Relaxed crystal structures

Y16In15AlO48 (P-1), relaxed in HSE06:
{"group": "P-1", "cell": {"a": 11.528, "b": 11.345, "c": 10.906, "alpha": 61.28, "beta": 90.02, "gamma": 59.26}, "sites": [["Al", "1a", 0, 0, 0], ["In", "1b", 0, 0, 0.5], ["In", "1c", 0, 0.5, 0], ["In", "1d", 0.5, 0, 0], ["In", "1e", 0.5, 0.5, 0], ["In", "1f", 0.5, 0, 0.5], ["In", "1g", 0, 0.5, 0.5], ["In", "1h", 0.5, 0.5, 0.5], ["In", "2i", 0.2495, -0.0023, 0.2489], ["In", "2i", 0.2484, 0.0001, 0.7507], ["In", "2i", 0.2482, 0.5032, 0.2454], ["In", "2i", 0.2473, 0.5026, 0.7492], ["Y", "2i", 0.4072, 0.2485, 0.111], ["Y", "2i", 0.9136, 0.2369, 0.1141], ["Y", "2i", 0.4051, 0.2531, 0.6119], ["Y", "2i", 0.9093, 0.2448, 0.6247], ["Y", "2i", 0.1577, 0.2473, 0.3871], ["Y", "2i", 0.6569, 0.2515, 0.3858], ["Y", "2i", 0.1575, 0.2446, 0.8891], ["Y", "2i", 0.6651, 0.2424, 0.8903], ["O", "2i", 0.0913, 0.2469, 0.1963], ["O", "2i", 0.5906, 0.2489, 0.1966], ["O", "2i", 0.0922, 0.2507, 0.6947], ["O", "2i", 0.591, 0.2511, 0.6959], ["O", "2i", 0.3391, 0.2521, 0.3005], ["O", "2i", 0.8403, 0.2487, 0.3012], ["O", "2i", 0.3399, 0.2497, 0.8034], ["O", "2i", 0.8569, 0.2309, 0.8243], ["O", "2i", 0.1135, 0.0628, 0.0552], ["O", "2i", 0.619, 0.0721, 0.0582], ["O", "2i", 0.117, 0.0732, 0.5585], ["O", "2i", 0.616, 0.0766, 0.5563], ["O", "2i", 0.8844, 0.055, 0.117], ["O", "2i", 0.3652, 0.0731, 0.118], ["O", "2i", 0.869, 0.0727, 0.6214], ["O", "2i", 0.364, 0.0785, 0.6158], ["O", "2i", 0.1907, 0.4329, 0.4394], ["O", "2i", 0.6942, 0.422, 0.4458], ["O", "2i", 0.1916, 0.4197, 0.944], ["O", "2i", 0.6945, 0.4135, 0.9479], ["O", "2i", 0.4387, 0.4304, 0.3771], ["O", "2i", 0.9443, 0.4249, 0.3797], ["O", "2i", 0.4422, 0.4217, 0.8839], ["O", "2i", 0.9433, 0.4175, 0.8885]]}

CaY15In15SiO48 (P1), relaxed in HSE06:
{"group": "P1", "cell": {"a": 11.52, "b": 11.371, "c": 10.924, "alpha": 60.96, "beta": 89.61, "gamma": 59.09}, "sites": [["Si", "1a", -0.003, 0.0105, -0.0005], ["Ca", "1a", 0.6653, 0.2294, 0.8922], ["In", "1a", -0.0031, -0.0075, 0.5028], ["In", "1a", 0.002, 0.5041, 0.0012], ["In", "1a", 0.5008, -0.0068, -0.0021], ["In", "1a", 0.495, 0.5007, -0.0044], ["In", "1a", 0.5005, 0.0069, 0.5004], ["In", "1a", 0.0027, 0.4959, 0.4991], ["In", "1a", 0.5031, 0.5011, 0.5042], ["In", "1a", 0.2448, 0.9969, 0.2432], ["In", "1a", 0.7435, 0.0086, 0.7423], ["In", "1a", 0.2561, 0.0005, 0.7536], ["In", "1a", 0.7551, -0.0019, 0.2508], ["In", "1a", 0.244, 0.5027, 0.2395], ["In", "1a", 0.7477, 0.4972, 0.7521], ["In", "1a", 0.251, 0.5006, 0.7556], ["In", "1a", 0.7608, 0.4913, 0.2611], ["Y", "1a", 0.4161, 0.2323, 0.1155], ["Y", "1a", 0.6062, 0.7278, 0.8981], ["Y", "1a", 0.9054, 0.2509, 0.1091], ["Y", "1a", 0.0773, 0.7802, 0.8795], ["Y", "1a", 0.3968, 0.2698, 0.6059], ["Y", "1a", 0.5918, 0.7557, 0.3847], ["Y", "1a", 0.919, 0.2316, 0.6347], ["Y", "1a", 0.097, 0.7472, 0.3752], ["Y", "1a", 0.1655, 0.2202, 0.3901], ["Y", "1a", 0.8511, 0.7342, 0.624], ["Y", "1a", 0.6403, 0.28, 0.3654], ["Y", "1a", 0.3342, 0.7629, 0.6085], ["Y", "1a", 0.1491, 0.2641, 0.8799], ["Y", "1a", 0.8357, 0.7716, 0.1059], ["Y", "1a", 0.3437, 0.7424, 0.1195], ["O", "1a", 0.0892, 0.2468, 0.188], ["O", "1a", 0.9061, 0.757, 0.8026], ["O", "1a", 0.5943, 0.2462, 0.1944], ["O", "1a", 0.4088, 0.7516, 0.8041], ["O", "1a", 0.0971, 0.2468, 0.697], ["O", "1a", 0.9085, 0.7474, 0.3081], ["O", "1a", 0.5877, 0.2538, 0.6859], ["O", "1a", 0.4092, 0.7503, 0.3055], ["O", "1a", 0.3329, 0.2595, 0.295], ["O", "1a", 0.6562, 0.7583, 0.6926], ["O", "1a", 0.8447, 0.2397, 0.3092], ["O", "1a", 0.1608, 0.746, 0.7027], ["O", "1a", 0.3445, 0.2426, 0.8073], ["O", "1a", 0.6653, 0.7404, 0.2027], ["O", "1a", 0.8648, 0.2272, 0.8342], ["O", "1a", 0.1283, 0.8004, 0.1579], ["O", "1a", 0.0974, 0.0788, 0.0444], ["O", "1a", 0.8905, 0.9495, 0.9478], ["O", "1a", 0.6284, 0.0488, 0.0691], ["O", "1a", 0.4001, 0.9013, 0.9487], ["O", "1a", 0.1288, 0.05, 0.5714], ["O", "1a", 0.8975, 0.9025, 0.4477], ["O", "1a", 0.604, 0.1006, 0.5426], ["O", "1a", 0.3655, 0.9488, 0.4362], ["O", "1a", 0.8899, 0.0588, 0.1136], ["O", "1a", 0.1036, 0.9625, 0.8844], ["O", "1a", 0.3649, 0.0657, 0.1164], ["O", "1a", 0.6455, 0.9146, 0.8872], ["O", "1a", 0.8886, 0.0503, 0.6438], ["O", "1a", 0.1359, 0.9208, 0.3839], ["O", "1a", 0.3518, 0.0995, 0.6026], ["O", "1a", 0.6234, 0.9364, 0.3733], ["O", "1a", 0.1861, 0.47, 0.4312], ["O", "1a", 0.8084, 0.5727, 0.5582], ["O", "1a", 0.7006, 0.4103, 0.4549], ["O", "1a", 0.3093, 0.5733, 0.5604], ["O", "1a", 0.1951, 0.4112, 0.9513], ["O", "1a", 0.8166, 0.5661, 0.0673], ["O", "1a", 0.6892, 0.4496, 0.9449], ["O", "1a", 0.2995, 0.6007, 0.0473], ["O", "1a", 0.4239, 0.4641, 0.3552], ["O", "1a", 0.5558, 0.5892, 0.6107], ["O", "1a", 0.9583, 0.4012, 0.3958], ["O", "1a", 0.0647, 0.5438, 0.6459], ["O", "1a", 0.4426, 0.4081, 0.8986], ["O", "1a", 0.5664, 0.5503, 0.1385], ["O", "1a", 0.9339, 0.4408, 0.8746], ["O", "1a", 0.0495, 0.6, 0.1016]]}

CaY15In15SiO48 (P1), relaxed in r2SCAN:
{"group": "P1", "cell": {"a": 11.57, "b": 11.359, "c": 10.938, "alpha": 61.04, "beta": 89.84, "gamma": 59.07}, "sites": [["Si", "1a", -0.0026, 0.0078, -0.0015], ["Ca", "1a", 0.6637, 0.2336, 0.8914], ["In", "1a", -0.003, -0.0047, 0.5014], ["In", "1a", 0.0006, 0.5039, 0.0008], ["In", "1a", 0.5001, -0.0049, -0.001], ["In", "1a", 0.4973, 0.4993, -0.0022], ["In", "1a", 0.5009, 0.0049, 0.5003], ["In", "1a", 0.0033, 0.496, 0.4998], ["In", "1a", 0.5011, 0.5017, 0.5042], ["In", "1a", 0.2467, 0.9972, 0.2439], ["In", "1a", 0.7454, 0.0085, 0.7447], ["In", "1a", 0.2542, -0.0003, 0.7534], ["In", "1a", 0.7538, -0.002, 0.2505], ["In", "1a", 0.245, 0.5033, 0.2409], ["In", "1a", 0.7482, 0.496, 0.7553], ["In", "1a", 0.2491, 0.5025, 0.7528], ["In", "1a", 0.7593, 0.4927, 0.259], ["Y", "1a", 0.4129, 0.2395, 0.1118], ["Y", "1a", 0.6032, 0.7327, 0.8968], ["Y", "1a", 0.9098, 0.2438, 0.1122], ["Y", "1a", 0.0798, 0.7745, 0.8812], ["Y", "1a", 0.4001, 0.2638, 0.6088], ["Y", "1a", 0.5949, 0.7487, 0.3887], ["Y", "1a", 0.9154, 0.238, 0.6326], ["Y", "1a", 0.0942, 0.7515, 0.3717], ["Y", "1a", 0.1648, 0.2255, 0.3892], ["Y", "1a", 0.8472, 0.7398, 0.6202], ["Y", "1a", 0.6445, 0.2745, 0.3714], ["Y", "1a", 0.3345, 0.7613, 0.6096], ["Y", "1a", 0.1504, 0.2618, 0.8811], ["Y", "1a", 0.8361, 0.7676, 0.1063], ["Y", "1a", 0.3421, 0.7451, 0.118], ["O", "1a", 0.0899, 0.2474, 0.1891], ["O", "1a", 0.9053, 0.7576, 0.8023], ["O", "1a", 0.5942, 0.2455, 0.1969], ["O", "1a", 0.4089, 0.751, 0.8049], ["O", "1a", 0.0977, 0.246, 0.6971], ["O", "1a", 0.908, 0.7468, 0.3076], ["O", "1a", 0.5877, 0.2544, 0.6866], ["O", "1a", 0.4088, 0.7504, 0.3054], ["O", "1a", 0.3355, 0.2574, 0.2965], ["O", "1a", 0.6574, 0.7545, 0.6954], ["O", "1a", 0.8435, 0.2432, 0.3067], ["O", "1a", 0.1587, 0.7489, 0.7009], ["O", "1a", 0.3431, 0.2459, 0.8062], ["O", "1a", 0.6633, 0.7432, 0.2017], ["O", "1a", 0.8664, 0.2236, 0.8369], ["O", "1a", 0.1293, 0.7946, 0.1574], ["O", "1a", 0.102, 0.0717, 0.0457], ["O", "1a", 0.8907, 0.9469, 0.9468], ["O", "1a", 0.6252, 0.0541, 0.0677], ["O", "1a", 0.3961, 0.9067, 0.948], ["O", "1a", 0.1291, 0.0518, 0.5683], ["O", "1a", 0.8969, 0.9058, 0.4456], ["O", "1a", 0.6072, 0.0949, 0.5453], ["O", "1a", 0.3687, 0.9449, 0.4373], ["O", "1a", 0.8939, 0.0519, 0.1161], ["O", "1a", 0.1032, 0.9603, 0.8831], ["O", "1a", 0.3622, 0.071, 0.1144], ["O", "1a", 0.6402, 0.921, 0.8833], ["O", "1a", 0.8811, 0.0602, 0.635], ["O", "1a", 0.1313, 0.9276, 0.3777], ["O", "1a", 0.3547, 0.0941, 0.6058], ["O", "1a", 0.6334, 0.9243, 0.3832], ["O", "1a", 0.1878, 0.4653, 0.4339], ["O", "1a", 0.8112, 0.562, 0.5624], ["O", "1a", 0.6974, 0.4179, 0.4526], ["O", "1a", 0.3065, 0.5791, 0.5577], ["O", "1a", 0.1927, 0.4178, 0.9488], ["O", "1a", 0.8147, 0.5745, 0.0654], ["O", "1a", 0.6918, 0.4435, 0.9493], ["O", "1a", 0.3013, 0.5966, 0.0481], ["O", "1a", 0.4262, 0.4606, 0.3573], ["O", "1a", 0.5567, 0.5849, 0.6153], ["O", "1a", 0.9562, 0.405, 0.393], ["O", "1a", 0.0615, 0.546, 0.6461], ["O", "1a", 0.4408, 0.4132, 0.8947], ["O", "1a", 0.5651, 0.5546, 0.1364], ["O", "1a", 0.9358, 0.434, 0.8801], ["O", "1a", 0.0515, 0.595, 0.1054]]}

Y15CdIn15SiO48 (P1), relaxed in HSE06:
{"group": "P1", "cell": {"a": 11.505, "b": 11.378, "c": 10.922, "alpha": 60.87, "beta": 89.46, "gamma": 59.11}, "sites": [["Si", "1a", -0.0034, 0.0058, 0.0027], ["Cd", "1a", 0.6587, 0.229, 0.8859], ["In", "1a", -0.0036, -0.0081, 0.5027], ["In", "1a", 0.0028, 0.5028, 0.0019], ["In", "1a", 0.5002, -0.0059, -0.003], ["In", "1a", 0.498, 0.499, -0.0042], ["In", "1a", 0.4998, 0.0075, 0.4999], ["In", "1a", 0.0018, 0.4954, 0.4997], ["In", "1a", 0.5027, 0.5027, 0.5038], ["In", "1a", 0.2442, 0.9965, 0.2426], ["In", "1a", 0.7437, 0.007, 0.7421], ["In", "1a", 0.2552, 0.001, 0.7536], ["In", "1a", 0.755, -0.001, 0.2489], ["In", "1a", 0.244, 0.5035, 0.2391], ["In", "1a", 0.7449, 0.4973, 0.7531], ["In", "1a", 0.2531, 0.499, 0.7554], ["In", "1a", 0.761, 0.4913, 0.2616], ["Y", "1a", 0.417, 0.2307, 0.118], ["Y", "1a", 0.607, 0.7279, 0.8984], ["Y", "1a", 0.9061, 0.2475, 0.1093], ["Y", "1a", 0.0788, 0.7781, 0.8803], ["Y", "1a", 0.3959, 0.2709, 0.6037], ["Y", "1a", 0.5911, 0.757, 0.3845], ["Y", "1a", 0.9175, 0.2302, 0.6373], ["Y", "1a", 0.0955, 0.7473, 0.375], ["Y", "1a", 0.1647, 0.2199, 0.3899], ["Y", "1a", 0.8533, 0.7307, 0.6268], ["Y", "1a", 0.6404, 0.2799, 0.3656], ["Y", "1a", 0.3334, 0.7642, 0.6087], ["Y", "1a", 0.1495, 0.2641, 0.8801], ["Y", "1a", 0.8361, 0.7692, 0.1059], ["Y", "1a", 0.3453, 0.7412, 0.1198], ["O", "1a", 0.0878, 0.2469, 0.187], ["O", "1a", 0.9067, 0.7559, 0.8035], ["O", "1a", 0.5943, 0.247, 0.194], ["O", "1a", 0.4088, 0.7519, 0.8044], ["O", "1a", 0.0946, 0.2467, 0.6986], ["O", "1a", 0.907, 0.7466, 0.3085], ["O", "1a", 0.5886, 0.2537, 0.6832], ["O", "1a", 0.4092, 0.7511, 0.3045], ["O", "1a", 0.332, 0.2604, 0.295], ["O", "1a", 0.6554, 0.7603, 0.691], ["O", "1a", 0.845, 0.2394, 0.3089], ["O", "1a", 0.161, 0.7446, 0.7027], ["O", "1a", 0.3446, 0.2429, 0.8061], ["O", "1a", 0.6638, 0.7418, 0.2023], ["O", "1a", 0.8561, 0.2274, 0.8386], ["O", "1a", 0.131, 0.7964, 0.159], ["O", "1a", 0.0962, 0.0786, 0.0435], ["O", "1a", 0.8945, 0.944, 0.9511], ["O", "1a", 0.6286, 0.0504, 0.0665], ["O", "1a", 0.3997, 0.9017, 0.9482], ["O", "1a", 0.1289, 0.0486, 0.5722], ["O", "1a", 0.8956, 0.9025, 0.4483], ["O", "1a", 0.6028, 0.1014, 0.5422], ["O", "1a", 0.3632, 0.9512, 0.4348], ["O", "1a", 0.8968, 0.0488, 0.1226], ["O", "1a", 0.1004, 0.9647, 0.883], ["O", "1a", 0.3625, 0.0681, 0.1139], ["O", "1a", 0.6445, 0.9164, 0.8859], ["O", "1a", 0.8883, 0.0498, 0.6439], ["O", "1a", 0.1359, 0.9201, 0.3843], ["O", "1a", 0.3499, 0.101, 0.6015], ["O", "1a", 0.6158, 0.9446, 0.3647], ["O", "1a", 0.185, 0.4703, 0.4308], ["O", "1a", 0.8072, 0.5745, 0.5592], ["O", "1a", 0.7009, 0.4096, 0.4559], ["O", "1a", 0.3094, 0.5728, 0.5594], ["O", "1a", 0.1969, 0.4119, 0.9513], ["O", "1a", 0.8172, 0.5727, 0.0684], ["O", "1a", 0.6911, 0.4574, 0.9474], ["O", "1a", 0.3014, 0.5994, 0.0467], ["O", "1a", 0.4242, 0.4633, 0.3562], ["O", "1a", 0.554, 0.5943, 0.6071], ["O", "1a", 0.958, 0.3992, 0.3981], ["O", "1a", 0.066, 0.5427, 0.646], ["O", "1a", 0.4475, 0.4079, 0.8951], ["O", "1a", 0.5671, 0.5499, 0.14], ["O", "1a", 0.9337, 0.442, 0.873], ["O", "1a", 0.0511, 0.5984, 0.1018]]}

CaY15NiIn15O48 (P1), relaxed in HSE06:
{"group": "P1", "cell": {"a": 11.535, "b": 11.374, "c": 10.937, "alpha": 61.04, "beta": 89.69, "gamma": 59.07}, "sites": [["Ni", "1a", -0.0034, 0.0102, -0.0016], ["Ca", "1a", 0.6664, 0.226, 0.8934], ["In", "1a", -0.0031, -0.0067, 0.5022], ["In", "1a", 0.0017, 0.504, 0.0008], ["In", "1a", 0.5003, -0.0061, -0.002], ["In", "1a", 0.496, 0.5002, -0.0041], ["In", "1a", 0.5004, 0.007, 0.5004], ["In", "1a", 0.0028, 0.4956, 0.4994], ["In", "1a", 0.5027, 0.5017, 0.504], ["In", "1a", 0.2472, 0.9959, 0.2455], ["In", "1a", 0.7429, 0.0086, 0.7412], ["In", "1a", 0.2573, 0.0013, 0.7517], ["In", "1a", 0.7532, -0.0033, 0.2529], ["In", "1a", 0.2448, 0.5025, 0.2395], ["In", "1a", 0.7453, 0.5006, 0.7522], ["In", "1a", 0.2511, 0.5016, 0.7545], ["In", "1a", 0.7609, 0.4904, 0.2615], ["Y", "1a", 0.4143, 0.2354, 0.1131], ["Y", "1a", 0.6065, 0.7279, 0.8993], ["Y", "1a", 0.9072, 0.2482, 0.1094], ["Y", "1a", 0.0775, 0.7784, 0.88], ["Y", "1a", 0.3964, 0.2712, 0.6053], ["Y", "1a", 0.594, 0.7525, 0.3863], ["Y", "1a", 0.9188, 0.2314, 0.6353], ["Y", "1a", 0.0949, 0.7491, 0.3747], ["Y", "1a", 0.1652, 0.222, 0.3893], ["Y", "1a", 0.8505, 0.7348, 0.6231], ["Y", "1a", 0.6405, 0.2798, 0.3657], ["Y", "1a", 0.3336, 0.764, 0.6088], ["Y", "1a", 0.1492, 0.2655, 0.8785], ["Y", "1a", 0.836, 0.7674, 0.1074], ["Y", "1a", 0.3435, 0.7438, 0.1179], ["O", "1a", 0.0894, 0.2468, 0.1882], ["O", "1a", 0.9057, 0.7568, 0.802], ["O", "1a", 0.5933, 0.246, 0.1952], ["O", "1a", 0.41, 0.7514, 0.8041], ["O", "1a", 0.0974, 0.2465, 0.6969], ["O", "1a", 0.9076, 0.7467, 0.3084], ["O", "1a", 0.5872, 0.2544, 0.685], ["O", "1a", 0.4101, 0.7504, 0.305], ["O", "1a", 0.3334, 0.2592, 0.2947], ["O", "1a", 0.6564, 0.7583, 0.6939], ["O", "1a", 0.8445, 0.2404, 0.3084], ["O", "1a", 0.1606, 0.7466, 0.7022], ["O", "1a", 0.3443, 0.2437, 0.8067], ["O", "1a", 0.6647, 0.7403, 0.2028], ["O", "1a", 0.8578, 0.2353, 0.8282], ["O", "1a", 0.1338, 0.7909, 0.1626], ["O", "1a", 0.1012, 0.0773, 0.047], ["O", "1a", 0.886, 0.9481, 0.9442], ["O", "1a", 0.6254, 0.0504, 0.0704], ["O", "1a", 0.4005, 0.902, 0.9478], ["O", "1a", 0.1308, 0.0492, 0.5698], ["O", "1a", 0.8976, 0.9024, 0.4479], ["O", "1a", 0.604, 0.1005, 0.542], ["O", "1a", 0.3662, 0.9486, 0.4367], ["O", "1a", 0.8877, 0.0571, 0.1208], ["O", "1a", 0.1082, 0.9595, 0.8792], ["O", "1a", 0.3621, 0.0691, 0.1139], ["O", "1a", 0.6451, 0.9157, 0.8872], ["O", "1a", 0.8876, 0.0515, 0.6421], ["O", "1a", 0.1358, 0.9215, 0.3833], ["O", "1a", 0.3519, 0.1006, 0.6016], ["O", "1a", 0.6267, 0.9312, 0.3783], ["O", "1a", 0.1857, 0.4697, 0.4308], ["O", "1a", 0.8092, 0.5711, 0.5599], ["O", "1a", 0.7004, 0.4114, 0.4548], ["O", "1a", 0.3084, 0.5739, 0.5593], ["O", "1a", 0.1942, 0.414, 0.9495], ["O", "1a", 0.817, 0.5697, 0.0683], ["O", "1a", 0.6903, 0.4503, 0.9468], ["O", "1a", 0.3005, 0.5991, 0.0473], ["O", "1a", 0.4244, 0.4635, 0.3557], ["O", "1a", 0.5548, 0.5908, 0.61], ["O", "1a", 0.958, 0.4013, 0.3959], ["O", "1a", 0.0644, 0.5437, 0.6462], ["O", "1a", 0.4431, 0.4091, 0.8974], ["O", "1a", 0.5662, 0.5509, 0.1384], ["O", "1a", 0.9342, 0.439, 0.8763], ["O", "1a", 0.0505, 0.5984, 0.1021]]}

NaY15In15AsO48 (P1), relaxed in HSE06:
{"group": "P1", "cell": {"a": 11.534, "b": 11.377, "c": 10.941, "alpha": 60.94, "beta": 89.6, "gamma": 59.2}, "sites": [["As", "1a", -0.0054, 0.0101, -0.0001], ["Na", "1a", 0.6509, 0.2318, 0.8864], ["In", "1a", -0.0036, -0.0063, 0.5029], ["In", "1a", 0.0004, 0.5052, -0.0005], ["In", "1a", 0.4998, -0.0051, -0.0025], ["In", "1a", 0.4979, 0.4978, -0.0045], ["In", "1a", 0.5016, 0.005, 0.4998], ["In", "1a", 0.0039, 0.4951, 0.4991], ["In", "1a", 0.5043, 0.4991, 0.5071], ["In", "1a", 0.2477, 0.9955, 0.2453], ["In", "1a", 0.742, 0.0115, 0.7411], ["In", "1a", 0.2588, 0.0004, 0.7525], ["In", "1a", 0.7512, -0.0011, 0.249], ["In", "1a", 0.2464, 0.4994, 0.2396], ["In", "1a", 0.745, 0.4953, 0.756], ["In", "1a", 0.251, 0.5017, 0.7526], ["In", "1a", 0.7607, 0.4905, 0.2615], ["Y", "1a", 0.413, 0.2392, 0.1065], ["Y", "1a", 0.6073, 0.727, 0.8989], ["Y", "1a", 0.9054, 0.2522, 0.1123], ["Y", "1a", 0.0802, 0.7743, 0.878], ["Y", "1a", 0.3967, 0.2697, 0.6051], ["Y", "1a", 0.5992, 0.7457, 0.3903], ["Y", "1a", 0.9187, 0.2361, 0.6299], ["Y", "1a", 0.0941, 0.748, 0.3795], ["Y", "1a", 0.1665, 0.2205, 0.3894], ["Y", "1a", 0.8474, 0.7378, 0.621], ["Y", "1a", 0.6393, 0.2788, 0.3664], ["Y", "1a", 0.3348, 0.7623, 0.609], ["Y", "1a", 0.1488, 0.2668, 0.8786], ["Y", "1a", 0.8359, 0.7654, 0.108], ["Y", "1a", 0.3506, 0.7363, 0.1228], ["O", "1a", 0.0888, 0.2473, 0.188], ["O", "1a", 0.9045, 0.7589, 0.8017], ["O", "1a", 0.593, 0.2454, 0.1962], ["O", "1a", 0.4088, 0.7518, 0.8039], ["O", "1a", 0.0994, 0.2445, 0.6981], ["O", "1a", 0.9075, 0.7473, 0.3069], ["O", "1a", 0.5851, 0.2543, 0.6781], ["O", "1a", 0.4114, 0.75, 0.3061], ["O", "1a", 0.3353, 0.2569, 0.2942], ["O", "1a", 0.6566, 0.7559, 0.6947], ["O", "1a", 0.8443, 0.2405, 0.3107], ["O", "1a", 0.159, 0.7483, 0.6991], ["O", "1a", 0.3426, 0.2451, 0.8048], ["O", "1a", 0.6651, 0.7386, 0.2034], ["O", "1a", 0.8651, 0.2236, 0.8355], ["O", "1a", 0.1329, 0.797, 0.1627], ["O", "1a", 0.0971, 0.0804, 0.0442], ["O", "1a", 0.8978, 0.9396, 0.9541], ["O", "1a", 0.6182, 0.0519, 0.0749], ["O", "1a", 0.4024, 0.8995, 0.9489], ["O", "1a", 0.1274, 0.0528, 0.5714], ["O", "1a", 0.8965, 0.9056, 0.4446], ["O", "1a", 0.6073, 0.0957, 0.542], ["O", "1a", 0.3645, 0.9501, 0.4365], ["O", "1a", 0.8956, 0.0527, 0.1232], ["O", "1a", 0.1072, 0.9581, 0.8855], ["O", "1a", 0.3545, 0.0756, 0.1069], ["O", "1a", 0.6475, 0.9146, 0.8894], ["O", "1a", 0.8905, 0.0498, 0.6466], ["O", "1a", 0.1356, 0.923, 0.3832], ["O", "1a", 0.353, 0.0992, 0.6013], ["O", "1a", 0.6383, 0.9169, 0.3901], ["O", "1a", 0.1864, 0.4701, 0.4299], ["O", "1a", 0.8132, 0.5571, 0.5648], ["O", "1a", 0.7004, 0.4122, 0.4545], ["O", "1a", 0.3085, 0.5766, 0.5583], ["O", "1a", 0.1905, 0.4183, 0.9457], ["O", "1a", 0.8177, 0.5689, 0.069], ["O", "1a", 0.6913, 0.4556, 0.9491], ["O", "1a", 0.3004, 0.6002, 0.0476], ["O", "1a", 0.4242, 0.4652, 0.3534], ["O", "1a", 0.5554, 0.5925, 0.6087], ["O", "1a", 0.9586, 0.4017, 0.395], ["O", "1a", 0.0625, 0.5498, 0.6401], ["O", "1a", 0.4352, 0.4154, 0.8975], ["O", "1a", 0.5679, 0.5484, 0.1393], ["O", "1a", 0.9334, 0.4394, 0.8755], ["O", "1a", 0.0514, 0.5967, 0.1028]]}

SrY15In15SiO48 (P1), relaxed in HSE06:
{"group": "P1", "cell": {"a": 11.512, "b": 11.394, "c": 10.977, "alpha": 60.8, "beta": 89.53, "gamma": 59.14}, "sites": [["Si", "1a", 0.0024, 0.0055, 0.0004], ["Y", "1a", 0.6729, 0.2296, 0.8986], ["In", "1a", -0.0017, -0.0113, 0.5063], ["In", "1a", 0.0017, 0.4999, 0.0031], ["In", "1a", 0.5007, -0.005, -0.0021], ["In", "1a", 0.4917, 0.5032, -0.0089], ["In", "1a", 0.5022, 0.0076, 0.5018], ["In", "1a", 0.0005, 0.4961, 0.4987], ["In", "1a", 0.5017, 0.5046, 0.5022], ["In", "1a", 0.2403, 1.0007, 0.2413], ["In", "1a", 0.7455, 0.0077, 0.7442], ["In", "1a", 0.2545, 0.0019, 0.7535], ["In", "1a", 0.7566, -0.0073, 0.2551], ["In", "1a", 0.241, 0.5075, 0.2389], ["In", "1a", 0.7478, 0.5003, 0.7468], ["In", "1a", 0.2536, 0.4967, 0.7573], ["In", "1a", 0.7592, 0.4928, 0.2606], ["Y", "1a", 0.414, 0.2311, 0.1219], ["Y", "1a", 0.6008, 0.7402, 0.8939], ["Sr", "1a", 0.8964, 0.2534, 0.1164], ["Y", "1a", 0.0782, 0.7761, 0.8801], ["Y", "1a", 0.397, 0.2722, 0.6058], ["Y", "1a", 0.5858, 0.7626, 0.3793], ["Y", "1a", 0.918, 0.2304, 0.628], ["Y", "1a", 0.099, 0.7411, 0.3806], ["Y", "1a", 0.1674, 0.2223, 0.3904], ["Y", "1a", 0.8588, 0.7243, 0.6329], ["Y", "1a", 0.6353, 0.2838, 0.3606], ["Y", "1a", 0.3349, 0.7678, 0.6067], ["Y", "1a", 0.1487, 0.262, 0.8793], ["Y", "1a", 0.8375, 0.7719, 0.1063], ["Y", "1a", 0.3416, 0.7453, 0.1175], ["O", "1a", 0.1003, 0.247, 0.19], ["O", "1a", 0.9067, 0.7541, 0.8057], ["O", "1a", 0.5987, 0.2442, 0.1917], ["O", "1a", 0.4096, 0.7529, 0.8039], ["O", "1a", 0.0934, 0.2477, 0.6961], ["O", "1a", 0.9089, 0.7458, 0.3087], ["O", "1a", 0.5922, 0.2536, 0.6964], ["O", "1a", 0.4053, 0.7545, 0.302], ["O", "1a", 0.3364, 0.2614, 0.299], ["O", "1a", 0.6559, 0.7599, 0.6928], ["O", "1a", 0.8417, 0.2383, 0.3333], ["O", "1a", 0.1653, 0.7413, 0.7046], ["O", "1a", 0.344, 0.2403, 0.8075], ["O", "1a", 0.6649, 0.7422, 0.1999], ["O", "1a", 0.8661, 0.2236, 0.8292], ["O", "1a", 0.1296, 0.7932, 0.1601], ["O", "1a", 0.1068, 0.0678, 0.0424], ["O", "1a", 0.8878, 0.9479, 0.9429], ["O", "1a", 0.6367, 0.0474, 0.0642], ["O", "1a", 0.3991, 0.9038, 0.9476], ["O", "1a", 0.1312, 0.0489, 0.5716], ["O", "1a", 0.8986, 0.8997, 0.4492], ["O", "1a", 0.6022, 0.1056, 0.5452], ["O", "1a", 0.3649, 0.9522, 0.4352], ["O", "1a", 0.887, 0.0515, 0.1041], ["O", "1a", 0.1084, 0.9541, 0.8884], ["O", "1a", 0.3705, 0.0611, 0.1211], ["O", "1a", 0.645, 0.9156, 0.8875], ["O", "1a", 0.8965, 0.0398, 0.653], ["O", "1a", 0.1385, 0.9155, 0.3882], ["O", "1a", 0.3557, 0.0966, 0.6071], ["O", "1a", 0.6116, 0.9498, 0.3616], ["O", "1a", 0.186, 0.4656, 0.4321], ["O", "1a", 0.8044, 0.5832, 0.5525], ["O", "1a", 0.697, 0.4153, 0.4551], ["O", "1a", 0.312, 0.5639, 0.5621], ["O", "1a", 0.1955, 0.4098, 0.9508], ["O", "1a", 0.8115, 0.5616, 0.0627], ["O", "1a", 0.6751, 0.4264, 0.924], ["O", "1a", 0.3013, 0.596, 0.0482], ["O", "1a", 0.4226, 0.4673, 0.3552], ["O", "1a", 0.5528, 0.597, 0.6027], ["O", "1a", 0.9569, 0.4028, 0.3942], ["O", "1a", 0.0689, 0.5461, 0.6387], ["O", "1a", 0.4467, 0.3973, 0.902], ["O", "1a", 0.567, 0.5508, 0.1324], ["O", "1a", 0.9337, 0.4541, 0.8572], ["O", "1a", 0.0488, 0.5968, 0.1031]]}
